Relaxed surfaces of RuTa2V3 (P-3m1)

Miller indices refer to the conventional cell with roughly a = 4.4 Å, c = 5.4 Å. A slab's termination, or an adsorbate's site, needn't be the most stable one. Unless it was free, the lattice is the bulk crystal's, which may come from another functional.

A (21-30) slab (8 Ru, 16 Ta and 24 V atoms), relaxed in r2SCAN+rVV10 with the first 20 atoms held:
48
Lattice="5.294 0 0 0 11.5704 0 0 0 25.8746" pbc="T T F"
V 0.854 3.306 10.79
Ta 3.512 3.306 10.79
Ru 0 0.826 11.267
V 2.647 0.826 11.267
Ta 1.782 9.918 11.744
V 4.44 9.918 11.744
V 0.854 7.438 12.222
Ta 3.512 7.438 12.222
Ru 0 4.959 12.699
V 2.647 4.959 12.699
Ta 1.782 2.479 13.176
V 4.44 2.479 13.176
V 0.854 0 13.653
Ta 3.512 0 13.653
Ru 0 9.091 14.13
V 2.647 9.091 14.13
Ta 1.782 6.612 14.607
V 4.44 6.612 14.607
V 0.854 4.132 15.085
Ta 3.512 4.132 15.085
Ta 1.859 9.031 7.575
V 4.509 8.903 7.7
Ta 3.544 6.569 7.908
V 0.892 6.531 8.01
V 2.631 4.128 8.474
Ru 0.032 4.161 8.589
Ta 1.799 1.641 8.798
V 4.472 1.794 8.891
Ta 3.48 10.817 9.269
V 0.838 10.79 9.396
V 2.638 8.273 9.84
Ru 5.29 8.26 9.867
Ta 1.801 5.804 10.326
V 4.446 5.795 10.32
Ru 0.005 1.668 15.555
V 2.657 1.671 15.565
Ta 1.816 10.742 16.015
V 4.44 10.744 16.026
V 0.902 8.22 16.605
Ta 3.543 8.214 16.58
Ru 5.282 5.76 16.822
V 2.576 5.757 16.968
V 4.418 3.382 17.391
Ta 1.761 3.323 17.516
V 0.832 0.838 17.815
Ta 3.47 0.952 17.951
Ru 5.218 10.093 18.126
V 2.636 10.043 18.284

A (22-41) slab (10 Ru, 20 Ta and 30 V atoms), relaxed in r2SCAN+rVV10 with the first 22 atoms held:
60
Lattice="7.5746 0 0 3.7873 10.8115 0 0 0 25.4344" pbc="T T F"
V 8.837 5.579 10.835
Ta 6.312 6.487 11.023
V 3.787 7.335 11.197
Ta 8.837 8.182 11.372
V 6.312 9.091 11.56
Ru 3.787 9.927 11.733
V 8.837 10.763 11.906
Ta 2.525 0.861 12.093
V 7.575 1.708 12.268
Ta 5.05 2.555 12.443
V 2.525 3.464 12.631
Ru 7.575 4.3 12.804
V 5.05 5.137 12.976
Ta 2.525 6.045 13.164
V 7.575 6.892 13.339
Ta 5.05 7.74 13.514
V 10.1 8.648 13.702
Ru 7.575 9.485 13.874
V 5.05 10.321 14.047
Ta 6.312 0.418 14.235
V 3.787 1.266 14.41
Ta 1.262 2.113 14.585
Ru 0.129 0.028 7.828
V 5.041 0.736 7.866
Ta 2.544 1.658 7.868
V 7.561 2.602 8.132
Ta 4.949 3.382 8.132
V 2.454 4.322 8.448
Ru 7.577 5.137 8.697
V 5.132 5.967 8.754
Ta 2.611 6.936 8.822
V 7.643 7.741 9.082
Ta 5.084 8.601 9.107
V 10.122 9.479 9.435
Ru 7.567 10.335 9.627
V 1.272 0.368 9.799
Ta 6.269 1.3 9.979
V 3.758 2.161 10.136
Ta 1.262 2.982 10.321
V 6.279 3.898 10.49
Ru 3.776 4.745 10.663
V 6.292 2.995 14.771
Ru 3.789 3.844 14.938
V 8.857 4.703 15.105
Ta 6.307 5.61 15.296
V 3.788 6.417 15.464
Ta 8.855 7.312 15.686
V 6.267 8.258 15.808
Ru 3.799 9.075 15.962
V 8.794 9.953 16.16
V 7.521 0.793 16.513
Ta 6.291 10.794 16.465
Ta 4.979 1.663 16.777
V 2.444 2.572 16.839
Ru 7.543 3.434 16.905
V 5.056 4.255 17.16
Ta 2.578 5.154 17.456
V 7.591 5.794 17.47
Ta 4.984 6.879 17.684
V 10.235 7.836 17.697

A (01-11) slab (5 Ru, 10 Ta and 15 V atoms), relaxed in r2SCAN+rVV10 with the first 12 atoms held:
30
Lattice="4.3732 0 0 -2.1866 6.5093 0 0 0 28.7876" pbc="T T F"
Ta 0 0.02 12.097
Ru 2.187 2.204 12.087
Ta 0 4.387 12.077
V 2.187 0.051 13.627
V 0 2.244 13.611
V 2.187 4.367 13.643
Ta 0 0.082 15.157
Ta 2.187 2.223 15.177
Ru 0 4.407 15.167
V 2.187 0.062 16.724
V 0 2.254 16.707
V 2.187 4.447 16.691
V 2.187 0.001 7.583
V 0 1.882 7.604
V 2.187 4.656 7.592
Ta 2.187 2.202 8.948
Ta 0 4.332 8.954
Ru 0 0.02 9.066
V 2.187 0.057 10.535
V 0 2.189 10.555
V 2.187 4.336 10.562
Ru 0 0.108 18.249
Ta 2.187 2.297 18.227
Ta 0 4.42 18.313
V 2.187 0.13 19.734
V 0 2.313 19.839
V 2.187 4.524 19.846
Ru 2.187 1.986 21.119
Ta 0 4.676 21.31
Ta 0 0.324 21.376

A (31-40) slab (10 Ru, 20 Ta and 30 V atoms), relaxed in r2SCAN+rVV10:
60
Lattice="5.294 0 0 0 15.7679 0 0 0 25.054" pbc="T T F"
Ta 1.89 13.26 7.567
V 4.549 13.146 7.712
V 2.663 4.148 7.93
Ru 0.046 4.13 8.084
Ta 3.538 10.866 8.139
V 0.893 10.837 8.257
Ta 1.834 1.734 8.424
V 4.493 1.894 8.565
V 2.722 8.518 8.883
Ru 0.027 8.526 9.037
Ta 3.494 15.174 9.096
V 0.849 15.143 9.212
V 4.384 6.104 9.437
Ta 1.743 6.105 9.461
Ru 0.018 12.713 9.938
V 2.654 12.724 9.913
V 0.846 3.649 10.24
Ta 3.467 3.642 10.258
Ta 1.819 10.314 10.641
V 4.456 10.301 10.628
V 2.614 1.199 10.92
Ru 5.292 1.202 10.926
V 0.858 7.856 11.294
Ta 3.495 7.857 11.294
V 4.45 14.583 11.632
Ta 1.8 14.549 11.665
V 2.625 5.46 11.978
Ru 5.291 5.471 11.98
V 0.878 12.13 12.404
Ta 3.534 12.147 12.357
V 4.416 3.032 12.65
Ta 1.76 3.015 12.697
Ru 0.003 9.69 13.074
V 2.669 9.701 13.076
V 0.844 0.579 13.422
Ta 3.494 0.612 13.389
Ta 1.799 7.305 13.76
V 4.436 7.305 13.76
Ru 0.002 13.96 14.128
V 2.68 13.962 14.134
Ta 3.475 4.847 14.413
V 0.838 4.861 14.426
Ta 1.827 11.519 14.796
V 4.448 11.512 14.814
V 2.64 2.438 15.141
Ru 5.276 2.448 15.116
V 0.91 9.057 15.617
Ta 3.551 9.056 15.593
V 4.445 0.018 15.842
Ru 5.267 6.635 16.017
Ta 1.8 15.755 15.958
V 2.572 6.643 16.171
V 0.801 13.267 16.489
Ta 3.46 13.428 16.63
V 4.401 4.324 16.797
Ta 1.756 4.295 16.915
Ru 5.248 11.032 16.97
V 2.631 11.014 17.124
V 0.745 2.016 17.342
Ta 3.404 1.902 17.487

A (11-21) slab (6 Ru, 12 Ta and 18 V atoms), relaxed in r2SCAN+rVV10 with the first 14 atoms held:
36
Lattice="6.8667 0 0 2.6889 6.3183 0 0 0 26.7" pbc="T T F"
V 2.03 2.856 11.166
Ru 8.163 5.398 11.492
V 4.74 1.621 11.818
Ta 4.063 4.2 12.172
V 0.648 0.429 12.503
Ta 6.789 2.976 12.833
V 6.112 5.555 13.187
Ru 2.689 1.778 13.513
V 1.955 4.319 13.839
Ta 5.455 0.58 14.193
V 4.73 3.127 14.524
Ta 4.004 5.674 14.854
V 7.505 1.935 15.208
Ru 6.77 4.477 15.534
Ru 2.736 6.165 7.818
V 6.048 2.401 7.96
Ta 5.458 4.991 8.149
V 2.07 1.279 8.542
Ta 8.169 3.882 8.654
V 4.793 0.113 9.145
Ru 4.062 2.672 9.497
V 3.355 5.204 9.813
Ta 6.844 1.523 10.161
V 6.134 4.063 10.474
Ta 2.716 0.26 10.793
V 3.384 0.674 15.862
Ta 2.672 3.269 16.232
V 8.768 5.793 16.529
Ta 5.406 2.035 16.925
V 4.711 4.684 17.211
Ru 1.319 0.841 17.5
V 7.444 3.468 17.871
Ta 6.732 5.952 18.309
V 3.162 2.131 18.426
Ta 2.588 4.852 18.837
V 6.284 0.959 18.993

A (21-31) slab (16 Ru, 32 Ta and 48 V atoms), relaxed in r2SCAN+rVV10:
96
Lattice="9.2413 0 0 0.143 13.7327 0 0 0 25.9548" pbc="T T F"
V 1.746 11.368 7.671
Ta 8.245 10.92 7.813
Ta 8.169 4.112 7.894
V 5.628 3.51 8.113
V 5.633 10.371 8.105
Ru 3.121 9.55 8.394
Ta 7.175 1.405 8.513
V 0.471 2.027 8.476
Ru 3.052 2.689 8.482
Ta 7.209 8.269 8.524
V 0.563 8.934 8.458
V 4.63 0.649 8.896
V 4.675 7.534 8.879
Ta 2.08 6.789 8.951
Ta 2.179 13.721 9.019
V 8.808 13.064 9.31
V 8.68 6.278 9.375
Ru 6.185 5.537 9.555
Ru 6.288 12.399 9.565
V 3.689 4.856 9.732
V 3.711 11.713 9.669
Ta 1.048 4.203 9.849
Ta 1.104 11.007 10.019
V 7.737 3.438 10.237
V 7.791 10.299 10.221
Ta 5.192 2.755 10.463
Ta 5.234 9.632 10.461
V 2.574 2.086 10.653
V 2.61 8.933 10.669
Ru 9.238 1.408 10.862
Ru 9.296 8.246 10.887
V 6.699 0.695 11.119
V 6.742 7.569 11.141
Ta 4.076 0.028 11.34
Ta 4.125 6.905 11.334
V 1.581 6.209 11.553
V 1.663 13.089 11.584
Ta 8.27 5.497 11.845
Ta 8.331 12.373 11.85
V 5.657 4.864 12.074
V 5.722 11.724 12.064
Ru 3.096 4.148 12.279
Ru 3.178 11.013 12.306
V 0.585 3.447 12.5
V 0.631 10.301 12.522
Ta 7.219 2.798 12.738
Ta 7.272 9.658 12.733
V 4.627 2.087 12.977
V 4.686 8.958 12.978
Ta 2.041 1.386 13.222
Ta 2.094 8.247 13.217
V 8.682 0.743 13.433
V 8.728 7.597 13.455
Ru 6.135 0.031 13.649
Ru 6.217 6.896 13.676
V 3.656 6.181 13.881
V 3.734 13.053 13.891
Ta 1.043 5.547 14.11
Ta 1.124 12.404 14.105
V 7.731 4.835 14.402
V 7.793 11.688 14.371
Ta 5.187 4.14 14.621
Ta 5.236 11.016 14.615
V 2.571 3.476 14.814
V 2.613 10.35 14.836
Ru 9.258 2.799 15.067
Ru 9.316 9.636 15.093
V 6.702 2.111 15.285
V 6.739 8.959 15.302
Ta 4.078 1.412 15.494
Ta 4.121 8.29 15.492
V 1.521 0.745 15.734
V 1.576 7.606 15.718
Ta 8.209 0.037 15.935
Ta 8.265 6.841 16.106
V 5.624 6.189 16.223
V 5.744 13.064 16.286
Ru 3.127 5.508 16.4
Ru 3.168 12.378 16.39
V 0.633 4.766 16.579
V 0.648 11.713 16.644
Ta 7.277 11.056 16.935
Ta 7.233 4.255 17.004
V 4.638 3.51 17.076
V 4.683 10.395 17.059
Ta 2.103 2.775 17.431
Ta 2.138 9.639 17.442
V 8.75 2.111 17.496
Ru 6.261 8.355 17.473
V 8.841 9.018 17.479
Ru 6.192 1.495 17.561
V 3.679 0.673 17.85
V 3.685 7.535 17.842
Ta 1.068 0.125 18.142
Ta 1.143 6.932 18.061
V 7.71 13.409 18.284

A (22-41) slab (10 Ru, 20 Ta and 30 V atoms), relaxed in r2SCAN+rVV10 with the first 22 atoms held:
60
Lattice="7.5746 0 0 3.7873 10.8115 0 0 0 25.4195" pbc="T T F"
V 3.787 7.335 10.837
Ta 8.837 8.182 11.012
V 6.312 9.091 11.2
Ru 3.787 9.927 11.372
V 8.837 10.763 11.545
Ta 2.525 0.861 11.733
V 7.575 1.708 11.908
Ta 5.05 2.555 12.083
V 2.525 3.464 12.27
Ru 7.575 4.3 12.443
V 5.05 5.137 12.616
Ta 2.525 6.045 12.804
V 7.575 6.892 12.979
Ta 5.05 7.74 13.154
V 10.1 8.648 13.341
Ru 7.575 9.485 13.514
V 5.05 10.321 13.687
Ta 6.312 0.418 13.874
V 3.787 1.266 14.049
Ta 1.262 2.113 14.224
V 6.312 3.021 14.412
Ru 3.787 3.858 14.585
Ta 2.775 1.649 7.721
V 7.659 2.853 7.76
Ta 5.012 3.522 7.83
V 2.575 4.279 8.09
Ru 7.603 5.18 8.37
V 5.131 6.057 8.4
Ta 2.561 6.929 8.483
V 7.581 7.816 8.753
Ta 5.016 8.632 8.797
V 10.045 9.458 9.078
Ru 7.561 10.286 9.344
V 1.243 0.374 9.452
Ta 6.261 1.308 9.466
V 3.81 2.181 9.832
Ta 1.258 2.978 9.951
V 6.282 3.895 10.131
Ru 3.786 4.758 10.319
V 8.848 5.595 10.48
Ta 6.292 6.519 10.679
V 8.853 4.697 14.754
Ta 6.301 5.629 14.931
V 3.794 6.437 15.124
Ta 8.881 7.298 15.269
V 6.333 8.223 15.47
Ru 3.81 9.054 15.618
V 8.916 9.911 15.884
Ta 2.541 0.021 16.064
V 7.54 0.922 16.215
Ta 4.994 1.681 16.455
V 2.463 2.634 16.508
Ru 7.543 3.464 16.545
V 5.092 4.263 16.807
Ta 2.529 5.151 17.116
V 7.559 6.074 17.167
Ta 4.951 6.872 17.433
V 10.032 7.773 17.508
Ru 7.482 8.523 17.47
V 4.86 9.389 17.682

A (11-22) slab (7 Ru, 14 Ta and 21 V atoms), relaxed in r2SCAN+rVV10:
42
Lattice="6.8667 0 0 0 7.5746 0 0 0 26.1168" pbc="T T F"
Ta 1.258 4.878 7.613
V 4.706 1.197 7.658
V 2.175 7.448 8.085
Ru 5.416 3.708 8.263
Ta 2.686 2.485 8.474
V 6.106 6.253 8.537
Ta 0.018 1.25 9.049
V 3.424 5.018 9.067
Ru 4.088 0.017 9.668
V 0.658 3.796 9.728
V 4.74 2.523 10.224
Ta 1.325 6.312 10.199
V 2.041 1.278 10.79
Ta 5.435 5.091 10.832
V 6.139 0.015 11.375
Ru 2.691 3.783 11.381
Ta 6.792 2.523 11.915
V 3.331 6.307 11.933
Ta 4.071 1.259 12.506
V 0.65 5.063 12.52
Ru 1.296 0 13.058
V 4.73 3.787 13.058
V 1.942 2.512 13.596
Ta 5.388 6.316 13.61
V 6.129 1.267 14.184
Ta 2.667 5.052 14.202
Ru 6.768 3.792 14.736
V 3.321 7.56 14.742
Ta 4.025 2.484 15.285
V 0.552 6.296 15.327
Ta 1.267 1.263 15.918
V 4.719 5.051 15.893
V 1.935 3.778 16.389
Ru 5.371 7.557 16.449
V 6.035 2.557 17.049
Ta 2.574 6.324 17.068
V 3.353 1.321 17.58
Ta 6.773 5.089 17.643
Ru 4.044 3.866 17.854
V 0.418 0.127 18.032
Ta 1.334 2.697 18.504
V 4.754 6.378 18.458
